Relaxed structures: Pm-3n V3Si(110) on P63/mmc Ti3AlC2(0001)

3 cells of V3Si(110) on 11 of Ti3AlC2(0001), with [1-11] along [5-4-10]; the film is strained by +1.6% and −4.8% in the plane and +1.5% along its normal. The learned potential PET-MAD placed the film on the substrate, for up to three pairs of terminations. DFT then relaxed up to 6 Å on each side of the interface, with the rest of the substrate held and the rest of the film rigid, and the same atoms of each slab alone.

The interface (22 Al, 44 C, 24 Si, 66 Ti and 72 V atoms), relaxed in r2SCAN+rVV10:
228
Lattice="-1.5335 7.9681 0 -10.7343 -2.6561 0 0 0 44.8" pbc="T T F"
Al -9.197 -0.002 7.196
Al -6.13 -0.002 7.196
Al -3.063 -0.002 7.196
Al -10.731 2.654 7.196
Al -7.664 2.655 7.196
Al -4.597 2.654 7.196
Al -1.53 2.654 7.196
Al -12.264 5.31 7.196
Al -9.197 5.311 7.196
Al -6.13 5.311 7.196
Al -3.063 5.311 7.196
Ti -10.736 -0.886 9.435
Ti -7.669 -0.886 9.435
Ti -4.602 -0.886 9.435
Ti -9.202 1.77 9.435
Ti -6.135 1.77 9.435
Ti -3.068 1.77 9.435
Ti -10.736 4.426 9.435
Ti -7.669 4.426 9.435
Ti -4.602 4.426 9.435
Ti -1.535 4.426 9.435
Ti -3.068 7.082 9.435
C -9.202 -1.772 10.523
C -10.735 0.884 10.523
C -7.668 0.884 10.523
C -4.601 0.884 10.523
C -1.534 0.884 10.523
C -9.202 3.54 10.523
C -6.135 3.54 10.523
C -3.068 3.54 10.523
C -7.668 6.196 10.523
C -4.601 6.196 10.523
C -1.534 6.196 10.523
Ti -9.203 0 11.804
Ti -6.136 0 11.804
Ti -3.069 0 11.804
Ti -0.002 0 11.804
Ti -10.736 2.656 11.804
Ti -7.669 2.656 11.804
Ti -4.602 2.656 11.804
Ti -1.535 2.656 11.804
Ti -9.203 5.312 11.804
Ti -6.136 5.312 11.804
Ti -3.069 5.312 11.804
C -10.734 -0.885 13.093
C -7.667 -0.885 13.093
C -4.6 -0.885 13.093
C -9.201 1.771 13.093
C -6.134 1.771 13.093
C -3.067 1.771 13.093
C -10.734 4.427 13.093
C -7.667 4.427 13.093
C -4.6 4.427 13.093
C -1.534 4.427 13.093
C -3.067 7.083 13.093
Ti -9.201 -1.771 14.171
Ti -10.734 0.885 14.171
Ti -7.667 0.885 14.171
Ti -4.6 0.885 14.171
Ti -1.534 0.885 14.171
Ti -9.201 3.541 14.171
Ti -6.134 3.541 14.171
Ti -3.067 3.541 14.171
Ti -7.667 6.197 14.171
Ti -4.6 6.197 14.171
Ti -1.534 6.197 14.171
Al -9.201 0 16.451
Al -6.134 0 16.451
Al -3.067 0 16.451
Al 0 0 16.451
Al -10.734 2.656 16.451
Al -7.667 2.656 16.451
Al -4.6 2.656 16.451
Al -1.534 2.656 16.451
Al -9.201 5.312 16.451
Al -6.134 5.312 16.451
Al -3.067 5.312 16.451
Ti -9.201 -1.771 18.732
Ti -10.734 0.885 18.732
Ti -7.667 0.885 18.732
Ti -4.6 0.885 18.732
Ti -1.534 0.885 18.732
Ti -9.201 3.541 18.732
Ti -6.134 3.541 18.732
Ti -3.067 3.541 18.732
Ti -7.667 6.197 18.732
Ti -4.6 6.197 18.732
Ti -1.534 6.197 18.732
C -10.736 -0.893 19.804
C -7.664 -0.89 19.803
C -4.6 -0.886 19.805
C -9.203 1.771 19.802
C -6.134 1.771 19.812
C -3.072 1.771 19.812
C -10.736 4.423 19.811
C -7.67 4.421 19.806
C -4.599 4.425 19.807
C -1.535 4.423 19.808
C -3.068 7.084 19.812
Ti -9.189 -0.009 21.066
Ti -6.136 0.011 21.1
Ti -3.072 0.021 21.111
Ti -4.599 2.647 21.12
Ti -1.549 2.645 21.101
Ti -10.752 2.669 21.104
Ti -7.661 2.662 21.11
Ti -12.263 5.295 21.114
Ti -9.206 5.303 21.111
Ti -6.145 5.305 21.076
Ti -3.055 5.321 21.092
C -10.751 0.872 22.321
C -4.587 6.234 22.34
C -9.17 -1.789 22.374
C -7.658 0.908 22.352
C -4.611 0.897 22.423
C -1.548 0.895 22.427
C -6.137 3.53 22.393
C -3.066 3.524 22.397
C -9.211 3.555 22.43
C -7.69 6.17 22.353
C -1.536 6.204 22.406
Ti -10.674 -0.884 23.374
Ti -4.642 -0.933 23.391
Ti -9.248 1.743 23.366
Ti -4.592 4.491 23.373
Ti -7.654 -0.843 23.459
Ti -7.652 4.422 23.509
Ti -1.534 4.391 23.472
Ti -3.087 7.094 23.501
Ti -6.135 1.765 23.568
Ti -3.073 1.785 23.594
Ti -10.719 4.428 23.581
Si -3.97 -0.089 25.541
Si -8.103 1.429 25.487
Si -1.027 2.279 25.476
Si -5.124 3.632 25.539
Si -9.059 5.594 25.471
Si -1.624 5.981 25.497
V -9.334 -0.761 25.976
V -10.53 1.794 25.99
V -6.646 5.54 25.982
V -4.019 5.976 25.957
V -6.389 -0.106 26.085
V -2.744 3.734 26.146
V -0.468 0.109 26.791
V -8.662 3.556 26.863
V -4.548 1.792 27.039
V -10.704 4.478 27.035
V -2.462 0.985 27.087
V -6.66 2.655 27.093
V -7.163 -1.547 27.787
V -4.521 -1.033 27.785
V -11.238 0.262 27.765
V -8.619 0.721 27.755
V -4.606 4.646 27.778
V -1.955 5.182 27.814
Si -9.57 -1.502 28.608
Si -10.292 2.484 28.619
Si -7.014 4.697 28.618
Si -3.647 6.906 28.61
Si -6.22 0.682 28.659
Si -2.905 2.948 28.675
V -3.817 0.623 29.45
V -1.193 1.242 29.447
V -7.934 2.398 29.441
V -5.313 3.002 29.449
V -12.013 4.179 29.433
V -9.388 4.776 29.428
V -5.84 -1.294 30.292
V -7.902 -0.396 30.289
V -9.926 0.485 30.283
V -1.223 4.037 30.293
V -3.284 4.929 30.299
V -5.332 5.802 30.294
V -9.879 -2.292 31.113
V -1.799 -0.269 31.112
V -5.888 1.502 31.112
V -3.234 2.135 31.113
V -9.978 3.273 31.112
V -7.323 3.906 31.113
Si -4.178 -0.174 31.972
Si -8.267 1.597 31.972
Si -0.855 2.04 31.971
Si -4.945 3.811 31.971
Si -9.034 5.581 31.971
Si -1.622 6.023 31.972
V -9.209 -0.704 32.801
V -6.558 -0.088 32.8
V -10.647 1.682 32.8
V -2.564 3.723 32.801
V -6.653 5.494 32.801
V -4.002 6.109 32.8
V -0.471 0.047 33.61
V -2.516 0.933 33.621
V -4.56 1.817 33.61
V -6.605 2.703 33.621
V -8.649 3.588 33.61
V -10.695 4.474 33.621
V -7.172 -1.608 34.464
V -4.504 -0.953 34.462
V -11.262 0.162 34.464
V -8.593 0.817 34.462
V -4.616 4.589 34.464
V -1.948 5.244 34.462
Si -9.547 -1.508 35.247
Si -6.22 0.715 35.245
Si -10.309 2.486 35.245
Si -2.902 2.919 35.247
Si -6.991 4.689 35.247
Si -3.664 6.913 35.245
V -3.828 0.672 36.232
V -1.205 1.192 36.233
V -7.917 2.443 36.232
V -5.294 2.962 36.233
V -12.006 4.213 36.232
V -9.384 4.733 36.233
V -5.846 -1.282 36.835
V -7.88 -0.398 36.834
V -9.935 0.488 36.835
V -1.234 4.028 36.834
V -3.29 4.915 36.835
V -5.324 5.799 36.834
V -9.81 -2.152 37.674
V -1.87 -0.424 37.675
V -5.959 1.347 37.675
V -3.164 2.274 37.674
V -10.048 3.117 37.675
V -7.254 4.045 37.674

The strained slab of Pm-3n V3Si(110) alone (24 Si and 72 V atoms), relaxed in r2SCAN+rVV10:
96
Lattice="-1.5335 7.9681 0 -10.7343 -2.6561 0 0 0 25.6" pbc="T T F"
Si -4.234 -0.246 6.687
Si -8.324 1.524 6.687
Si -0.837 2.176 6.687
Si -4.926 3.947 6.687
Si -9.016 5.718 6.687
Si -1.679 5.951 6.687
V -9.266 -0.755 7.304
V -6.541 0.028 7.304
V -10.63 1.799 7.304
V -2.62 3.672 7.304
V -6.71 5.443 7.304
V -3.985 6.226 7.304
V -0.491 0.08 8.121
V -2.536 0.965 8.142
V -4.581 1.85 8.121
V -6.625 2.736 8.142
V -8.67 3.621 8.121
V -10.715 4.507 8.142
V -7.158 -1.492 9.035
V -4.56 -1.004 9.035
V -11.247 0.279 9.035
V -8.649 0.766 9.035
V -4.602 4.706 9.035
V -2.004 5.193 9.035
Si -9.575 -1.489 9.845
Si -6.232 0.764 9.845
Si -10.321 2.535 9.845
Si -2.93 2.937 9.845
Si -7.019 4.708 9.845
Si -3.676 6.961 9.845
V -3.855 0.662 10.661
V -1.217 1.268 10.661
V -7.944 2.433 10.661
V -5.306 3.039 10.661
V -12.034 4.204 10.661
V -9.396 4.809 10.661
V -5.859 -1.248 11.499
V -7.903 -0.363 11.51
V -9.948 0.523 11.499
V -1.258 4.064 11.51
V -3.303 4.949 11.499
V -5.347 5.835 11.51
V -9.899 -2.259 12.328
V -1.819 -0.236 12.328
V -5.908 1.535 12.328
V -3.254 2.167 12.328
V -9.998 3.305 12.328
V -7.343 3.938 12.328
Si -4.198 -0.142 13.187
Si -8.287 1.629 13.187
Si -0.875 2.072 13.187
Si -4.965 3.843 13.187
Si -9.054 5.614 13.187
Si -1.642 6.056 13.187
V -9.229 -0.671 14.016
V -6.578 -0.056 14.015
V -10.667 1.715 14.015
V -2.584 3.756 14.016
V -6.673 5.526 14.016
V -4.022 6.141 14.015
V -0.491 0.079 14.826
V -2.536 0.965 14.836
V -4.58 1.85 14.826
V -6.625 2.736 14.836
V -8.669 3.62 14.826
V -10.714 4.506 14.836
V -7.192 -1.576 15.68
V -4.524 -0.921 15.677
V -11.281 0.195 15.68
V -8.613 0.85 15.677
V -4.636 4.621 15.68
V -1.968 5.277 15.677
Si -9.567 -1.476 16.463
Si -6.24 0.748 16.46
Si -10.329 2.518 16.46
Si -2.922 2.951 16.463
Si -7.011 4.722 16.463
Si -3.684 6.945 16.46
V -3.848 0.704 17.447
V -1.225 1.224 17.448
V -7.937 2.475 17.447
V -5.314 2.995 17.448
V -12.026 4.246 17.447
V -9.403 4.765 17.448
V -7.899 -0.366 18.049
V -1.254 4.061 18.049
V -5.344 5.831 18.049
V -5.866 -1.25 18.051
V -9.955 0.521 18.051
V -3.31 4.947 18.051
V -9.829 -2.12 18.889
V -1.89 -0.391 18.89
V -5.979 1.379 18.89
V -3.184 2.307 18.889
V -10.068 3.15 18.89
V -7.274 4.077 18.889

The interface (22 Al, 44 C, 24 Si, 66 Ti and 72 V atoms), relaxed in r2SCAN+rVV10:
228
Lattice="-1.5335 7.9681 0 -10.7343 -2.6561 0 0 0 44.8" pbc="T T F"
Al -9.197 -0.002 7.244
Al -6.13 -0.002 7.244
Al -3.063 -0.002 7.244
Al -10.731 2.654 7.244
Al -7.664 2.655 7.244
Al -4.597 2.654 7.244
Al -1.53 2.654 7.244
Al -12.264 5.31 7.244
Al -9.197 5.311 7.244
Al -6.13 5.311 7.244
Al -3.063 5.311 7.244
Ti -10.736 -0.886 9.483
Ti -7.669 -0.886 9.483
Ti -4.602 -0.886 9.483
Ti -9.202 1.77 9.483
Ti -6.135 1.77 9.483
Ti -3.068 1.77 9.483
Ti -10.736 4.426 9.483
Ti -7.669 4.426 9.483
Ti -4.602 4.426 9.483
Ti -1.535 4.426 9.483
Ti -3.068 7.082 9.483
C -9.202 -1.772 10.572
C -10.735 0.884 10.572
C -7.668 0.884 10.572
C -4.601 0.884 10.572
C -1.534 0.884 10.572
C -9.202 3.54 10.572
C -6.135 3.54 10.572
C -3.068 3.54 10.572
C -7.668 6.196 10.572
C -4.601 6.196 10.572
C -1.534 6.196 10.572
Ti -9.203 0 11.852
Ti -6.136 0 11.852
Ti -3.069 0 11.852
Ti -0.002 0 11.852
Ti -10.736 2.656 11.852
Ti -7.669 2.656 11.852
Ti -4.602 2.656 11.852
Ti -1.535 2.656 11.852
Ti -9.203 5.312 11.852
Ti -6.136 5.312 11.852
Ti -3.069 5.312 11.852
C -10.734 -0.885 13.141
C -7.667 -0.885 13.141
C -4.6 -0.885 13.141
C -9.201 1.771 13.141
C -6.134 1.771 13.141
C -3.067 1.771 13.141
C -10.734 4.427 13.141
C -7.667 4.427 13.141
C -4.6 4.427 13.141
C -1.534 4.427 13.141
C -3.067 7.083 13.141
Ti -9.201 -1.771 14.219
Ti -10.734 0.885 14.219
Ti -7.667 0.885 14.219
Ti -4.6 0.885 14.219
Ti -1.534 0.885 14.219
Ti -9.201 3.541 14.219
Ti -6.134 3.541 14.219
Ti -3.067 3.541 14.219
Ti -7.667 6.197 14.219
Ti -4.6 6.197 14.219
Ti -1.534 6.197 14.219
Al -9.201 0 16.5
Al -6.134 0 16.5
Al -3.067 0 16.5
Al 0 0 16.5
Al -10.734 2.656 16.5
Al -7.667 2.656 16.5
Al -4.6 2.656 16.5
Al -1.534 2.656 16.5
Al -9.201 5.312 16.5
Al -6.134 5.312 16.5
Al -3.067 5.312 16.5
Ti -9.201 -1.771 18.78
Ti -10.734 0.885 18.78
Ti -7.667 0.885 18.78
Ti -4.6 0.885 18.78
Ti -1.534 0.885 18.78
Ti -9.201 3.541 18.78
Ti -6.134 3.541 18.78
Ti -3.067 3.541 18.78
Ti -7.667 6.197 18.78
Ti -4.6 6.197 18.78
Ti -1.534 6.197 18.78
C -7.668 -0.893 19.847
C -9.203 1.764 19.848
C -10.744 -0.888 19.861
C -4.596 -0.886 19.856
C -6.131 1.768 19.854
C -3.067 1.778 19.87
C -10.738 4.422 19.855
C -7.668 4.421 19.855
C -4.602 4.431 19.865
C -1.536 4.422 19.865
C -3.065 7.085 19.863
Ti -9.191 -0.013 21.124
Ti -6.139 -0.019 21.132
Ti -10.729 2.65 21.14
Ti -7.672 2.655 21.137
Ti -9.196 5.312 21.142
Ti -6.146 5.307 21.145
Ti -3.059 0.02 21.154
Ti -4.602 2.679 21.151
Ti -1.551 2.666 21.172
Ti -3.066 5.312 21.161
Ti -1.533 7.961 21.151
C -9.177 -1.782 22.386
C -10.713 0.885 22.405
C -7.677 0.856 22.391
C -4.615 0.901 22.393
C -9.211 3.521 22.401
C -7.663 6.185 22.448
C -4.602 6.227 22.407
C -1.532 6.197 22.442
C -6.147 3.53 22.468
C -3.069 3.583 22.513
C -1.559 0.901 22.55
Ti -10.664 -0.871 23.46
Ti -4.574 -0.84 23.462
Ti -9.163 1.741 23.498
Ti -6.165 1.686 23.456
Ti -10.735 4.428 23.489
Ti -1.436 4.433 23.546
Ti -4.674 4.527 23.542
Ti -3.073 7.046 23.535
Ti -7.656 -0.914 23.581
Ti -3.2 1.829 23.591
Ti -7.733 4.375 23.551
V -1.536 1.153 25.432
V -9.403 -0.156 25.52
V -5.834 3.147 25.473
V -3.013 4.002 25.514
V -6.897 5.925 25.531
V -9.669 5.009 25.563
V -5.833 0.525 26.142
V -7.821 1.632 26.142
V -3.685 -0.197 26.188
V -9.949 2.41 26.212
V -1.202 6.019 26.22
V -3.304 6.633 26.295
V -1.056 3.11 26.821
V -10.357 -1.895 26.871
V -7.701 -1.314 26.942
V -3.714 2.451 26.858
V -5.158 4.813 26.923
V -7.784 4.357 26.972
Si -9.438 0.44 27.911
Si -2.007 0.798 27.891
Si -6.125 2.553 27.904
Si -10.226 4.358 27.929
Si -2.771 4.774 27.929
Si -6.845 6.632 27.926
V -7.077 0.272 28.694
V -4.378 0.956 28.678
V -11.156 2.06 28.687
V -8.484 2.732 28.718
V -4.497 6.456 28.702
V -1.849 7.107 28.694
V -9.084 -1.59 29.526
V -11.099 -0.72 29.521
V -2.402 2.804 29.511
V -4.463 3.691 29.538
V -6.503 4.59 29.52
V -8.537 5.482 29.544
V -5.023 -0.577 30.341
V -2.374 0.03 30.331
V -9.115 1.196 30.332
V -6.465 1.801 30.331
V -10.556 3.578 30.343
V -2.464 5.613 30.347
Si -7.403 -0.497 31.19
Si -4.08 1.717 31.189
Si -8.169 3.487 31.189
Si -0.757 3.929 31.19
Si -4.847 5.7 31.19
Si -1.524 7.914 31.189
V -9.782 -0.404 32.05
V -3.137 4.023 32.05
V -7.226 5.793 32.05
V -1.702 1.623 32.052
V -5.791 3.393 32.052
V -9.88 5.164 32.052
V -3.696 -0.276 32.848
V -7.785 1.494 32.848
V -1.14 5.921 32.848
V -5.741 0.61 32.856
V -9.831 2.381 32.856
V -3.186 6.808 32.856
V -10.395 -1.924 33.678
V -7.731 -1.282 33.677
V -3.75 2.503 33.678
V -1.086 3.145 33.677
V -7.839 4.274 33.678
V -5.176 4.916 33.677
Si -9.456 0.369 34.528
Si -2.027 0.85 34.528
Si -6.117 2.621 34.528
Si -10.206 4.392 34.528
Si -2.811 4.796 34.528
Si -6.9 6.566 34.528
V -7.042 0.367 35.33
V -4.441 0.851 35.329
V -11.131 2.138 35.33
V -8.53 2.622 35.329
V -4.486 6.565 35.33
V -1.885 7.049 35.329
V -9.061 -1.604 36.175
V -0.375 1.939 36.208
V -2.416 2.823 36.175
V -4.464 3.71 36.208
V -6.505 4.593 36.175
V -8.553 5.48 36.208
V -5.055 -0.651 37.062
V -2.331 0.105 37.056
V -9.145 1.12 37.062
V -6.42 1.875 37.056
V -10.51 3.646 37.056
V -2.499 5.546 37.062
Si -7.381 -0.423 37.664
Si -11.47 1.348 37.664
Si -4.095 1.641 37.663
Si -8.184 3.412 37.663
Si -4.825 5.775 37.664
Si -1.539 7.839 37.663

The strained slab of Pm-3n V3Si(110) alone (24 Si and 72 V atoms), relaxed in r2SCAN+rVV10:
96
Lattice="-1.5335 7.9681 0 -10.7343 -2.6561 0 0 0 25.6" pbc="T T F"
V -9.673 -0.141 6.695
V -1.794 1.47 6.695
V -5.883 3.24 6.694
V -3.027 4.286 6.695
V -9.972 5.011 6.695
V -7.117 6.057 6.695
V -3.688 -0.221 7.533
V -5.733 0.665 7.522
V -7.778 1.55 7.533
V -9.822 2.436 7.522
V -11.867 3.32 7.533
V -3.177 6.863 7.522
V -10.381 -1.821 8.06
V -7.731 -1.275 8.06
V -3.735 2.605 8.06
V -1.086 3.151 8.06
V -7.825 4.376 8.06
V -5.176 4.922 8.06
Si -9.441 0.434 9.124
Si -2.026 0.896 9.124
Si -6.115 2.666 9.124
Si -10.205 4.437 9.124
Si -2.796 4.861 9.124
Si -6.885 6.632 9.124
V -7.058 0.361 9.934
V -4.409 0.969 9.934
V -11.147 2.132 9.934
V -8.498 2.74 9.934
V -4.502 6.558 9.934
V -1.853 7.167 9.934
V -9.056 -1.548 10.737
V -2.411 2.878 10.737
V -6.5 4.649 10.737
V -11.101 -0.663 10.751
V -4.455 3.764 10.751
V -8.545 5.535 10.751
V -5.014 -0.535 11.565
V -2.364 0.094 11.566
V -9.103 1.236 11.565
V -6.453 1.865 11.566
V -10.542 3.636 11.566
V -2.458 5.663 11.565
Si -7.394 -0.442 12.416
Si -11.484 1.329 12.416
Si -4.072 1.772 12.416
Si -8.161 3.543 12.416
Si -12.251 5.314 12.416
Si -4.839 5.756 12.416
V -9.774 -0.349 13.276
V -1.694 1.678 13.278
V -5.783 3.449 13.278
V -3.129 4.078 13.276
V -9.873 5.22 13.278
V -7.218 5.849 13.276
V -3.688 -0.221 14.074
V -5.733 0.666 14.082
V -7.777 1.55 14.074
V -9.823 2.436 14.082
V -11.866 3.321 14.074
V -3.178 6.863 14.082
V -10.387 -1.868 14.904
V -7.723 -1.226 14.904
V -3.742 2.559 14.904
V -1.078 3.201 14.904
V -7.831 4.329 14.904
V -5.168 4.971 14.904
Si -9.448 0.425 15.754
Si -2.019 0.906 15.754
Si -6.109 2.676 15.754
Si -10.198 4.447 15.754
Si -2.803 4.851 15.754
Si -6.892 6.622 15.754
V -7.034 0.423 16.556
V -4.433 0.907 16.555
V -11.123 2.193 16.556
V -8.522 2.677 16.555
V -4.478 6.62 16.556
V -1.877 7.104 16.555
V -9.053 -1.548 17.401
V -11.101 -0.662 17.434
V -2.408 2.878 17.401
V -4.456 3.765 17.434
V -6.497 4.649 17.401
V -8.545 5.536 17.434
V -5.047 -0.596 18.288
V -2.323 0.16 18.282
V -9.136 1.175 18.288
V -6.412 1.931 18.282
V -10.502 3.702 18.282
V -2.491 5.602 18.288
Si -7.373 -0.367 18.89
Si -11.462 1.404 18.89
Si -4.087 1.697 18.889
Si -8.176 3.467 18.889
Si -4.817 5.83 18.89
Si -1.531 7.894 18.889

The interface (22 Al, 44 C, 24 Si, 66 Ti and 72 V atoms), relaxed in r2SCAN+rVV10:
228
Lattice="-1.5335 7.9681 0 -10.7343 -2.6561 0 0 0 43.2" pbc="T T F"
Ti -9.202 -1.77 6.653
Ti -10.736 0.886 6.653
Ti -7.669 0.886 6.653
Ti -4.602 0.886 6.653
Ti -1.535 0.886 6.653
Ti -9.202 3.542 6.653
Ti -6.135 3.542 6.653
Ti -3.068 3.542 6.653
Ti -7.669 6.198 6.653
Ti -4.602 6.199 6.653
Ti -1.535 6.198 6.653
C -10.734 -0.885 7.692
C -7.668 -0.885 7.692
C -4.601 -0.885 7.692
C -9.201 1.771 7.692
C -6.134 1.771 7.692
C -3.067 1.771 7.692
C -10.734 4.427 7.692
C -7.668 4.427 7.692
C -4.601 4.427 7.692
C -1.534 4.427 7.692
C -3.067 7.083 7.692
Ti -9.203 0.001 9.01
Ti -6.136 0.001 9.01
Ti -3.069 0.001 9.01
Ti -0.002 0.001 9.01
Ti -10.736 2.657 9.01
Ti -7.669 2.657 9.01
Ti -4.602 2.657 9.01
Ti -1.535 2.657 9.01
Ti -9.203 5.313 9.01
Ti -6.136 5.314 9.01
Ti -3.069 5.314 9.01
C -9.2 -1.771 10.288
C -10.733 0.886 10.288
C -7.666 0.886 10.288
C -4.599 0.886 10.288
C -1.532 0.886 10.288
C -9.2 3.542 10.288
C -6.133 3.542 10.288
C -3.066 3.542 10.288
C -7.666 6.198 10.288
C -4.599 6.198 10.288
C -1.532 6.198 10.288
Ti -10.734 -0.885 11.361
Ti -7.667 -0.885 11.361
Ti -4.6 -0.885 11.361
Ti -9.201 1.771 11.361
Ti -6.134 1.771 11.361
Ti -3.067 1.771 11.361
Ti -10.734 4.427 11.361
Ti -7.667 4.427 11.361
Ti -4.6 4.427 11.361
Ti -1.534 4.427 11.361
Ti -3.067 7.083 11.361
Al -9.201 0 13.641
Al -6.134 0 13.641
Al -3.067 0 13.641
Al 0 0 13.641
Al -10.734 2.656 13.641
Al -7.667 2.656 13.641
Al -4.6 2.656 13.641
Al -1.534 2.656 13.641
Al -9.201 5.312 13.641
Al -6.134 5.312 13.641
Al -3.067 5.312 13.641
Ti -10.734 -0.885 15.922
Ti -7.667 -0.885 15.922
Ti -4.6 -0.885 15.922
Ti -9.201 1.771 15.922
Ti -6.134 1.771 15.922
Ti -3.067 1.771 15.922
Ti -10.734 4.427 15.922
Ti -7.667 4.427 15.922
Ti -4.6 4.427 15.922
Ti -1.534 4.427 15.922
Ti -3.067 7.083 15.922
C -9.201 -1.771 17
C -10.734 0.885 17
C -7.667 0.885 17
C -4.6 0.885 17
C -1.534 0.885 17
C -9.201 3.541 17
C -6.134 3.541 17
C -3.067 3.541 17
C -7.667 6.197 17
C -4.6 6.197 17
C -1.534 6.197 17
Ti -9.199 -0.007 18.283
Ti -6.128 -0.003 18.293
Ti -3.072 -0.014 18.286
Ti -10.736 2.651 18.253
Ti -7.66 2.667 18.261
Ti -4.597 2.66 18.298
Ti -1.53 2.65 18.282
Ti -12.262 5.312 18.27
Ti -9.203 5.333 18.287
Ti -6.128 5.322 18.325
Ti -3.082 5.294 18.293
C -9.21 1.785 19.515
C -6.123 1.77 19.547
C -10.745 4.454 19.539
C -10.715 -0.882 19.562
C -7.673 -0.888 19.627
C -4.601 -0.897 19.631
C -3.064 1.772 19.583
C -1.539 4.382 19.568
C -7.656 4.461 19.584
C -3.075 7.048 19.557
C -4.598 4.426 19.664
Ti -10.707 0.91 20.642
Ti -7.699 0.934 20.589
Ti -1.506 0.85 20.576
Ti -9.217 3.577 20.553
Ti -1.51 6.152 20.563
Ti -9.238 -1.753 20.732
Ti -4.568 0.881 20.654
Ti -6.161 3.5 20.658
Ti -3.052 3.507 20.712
Ti -7.712 6.22 20.73
Ti -4.567 6.227 20.745
Al -10.552 2.761 22.701
Al -7.864 2.88 22.717
Al -6.187 0.923 22.769
Al -0.908 2.136 22.801
Al -1.628 7.522 22.77
Al -2.732 0.214 22.904
Al -8.987 0.495 23.061
Al -2.287 4.884 23.116
Al -9.468 5.098 23.075
Al -5.1 3.285 23.23
Al -6.327 6.756 23.163
V -7.142 4.625 24.335
V -7.064 -0.784 24.379
V -2.936 2.588 24.417
V -4.392 5.629 24.396
V -9.777 -1.546 24.489
V -11.053 1.13 24.566
V -5.058 1.051 25.209
V -7.131 1.931 25.175
V -9.225 2.929 25.158
V -11.357 3.753 25.175
V -2.645 7.42 25.291
V -3.127 0.156 25.453
V -9.251 5.61 25.836
V -9.142 0.101 25.876
V -5.119 3.869 25.866
V -2.518 4.488 25.881
V -6.554 6.215 25.868
V -1.06 2.159 26
Si -6.756 -0.048 26.835
Si -7.515 3.938 26.811
Si -10.092 -2.241 26.905
Si -10.852 1.815 26.914
Si -3.446 2.21 26.916
Si -4.214 6.137 26.922
V -8.461 1.645 27.648
V -5.824 2.27 27.649
V -4.408 -0.144 27.712
V -1.738 0.527 27.734
V -9.884 4.08 27.666
V -1.846 6.088 27.689
V -8.419 -1.13 28.522
V -10.485 -0.234 28.518
V -1.778 3.309 28.533
V -3.841 4.184 28.508
V -5.892 5.041 28.514
V -7.922 5.94 28.483
V -6.444 0.765 29.31
V -10.525 2.553 29.325
V -7.88 3.166 29.292
V -11.966 4.94 29.335
V -3.79 1.39 29.352
V -3.885 6.97 29.356
Si -4.731 -0.91 30.179
Si -8.82 0.861 30.179
Si -1.408 1.304 30.178
Si -5.498 3.075 30.178
Si -9.587 4.845 30.178
Si -2.175 5.287 30.179
V -9.765 -1.446 31.041
V -7.11 -0.817 31.038
V -11.199 0.954 31.038
V -3.12 2.981 31.041
V -7.209 4.751 31.041
V -4.554 5.381 31.038
V -3.07 0.197 31.845
V -5.113 1.082 31.837
V -7.159 1.968 31.845
V -9.202 2.852 31.837
V -11.248 3.739 31.845
V -2.557 7.279 31.837
V -9.149 0.076 32.666
V -1.078 2.09 32.667
V -5.168 3.861 32.667
V -2.504 4.503 32.666
V -9.257 5.632 32.667
V -6.593 6.274 32.666
Si -10.09 -2.219 33.517
Si -6.784 -0.044 33.517
Si -10.873 1.727 33.517
Si -3.445 2.208 33.517
Si -7.534 3.979 33.517
Si -4.228 6.154 33.517
V -4.37 -0.046 34.319
V -1.769 0.438 34.318
V -8.459 1.725 34.319
V -5.858 2.209 34.318
V -9.947 3.98 34.318
V -1.814 6.152 34.319
V -8.437 -1.13 35.196
V -10.478 -0.246 35.164
V -1.792 3.297 35.196
V -3.833 4.181 35.164
V -5.881 5.067 35.196
V -7.922 5.951 35.164
V -3.749 1.463 36.045
V -7.838 3.233 36.045
V -11.927 5.004 36.045
V -6.473 0.707 36.051
V -10.562 2.478 36.051
V -3.917 6.904 36.051
Si -4.709 -0.835 36.653
Si -8.798 0.935 36.653
Si -1.423 1.228 36.652
Si -5.513 2.999 36.652
Si -9.602 4.77 36.652
Si -2.153 5.362 36.653
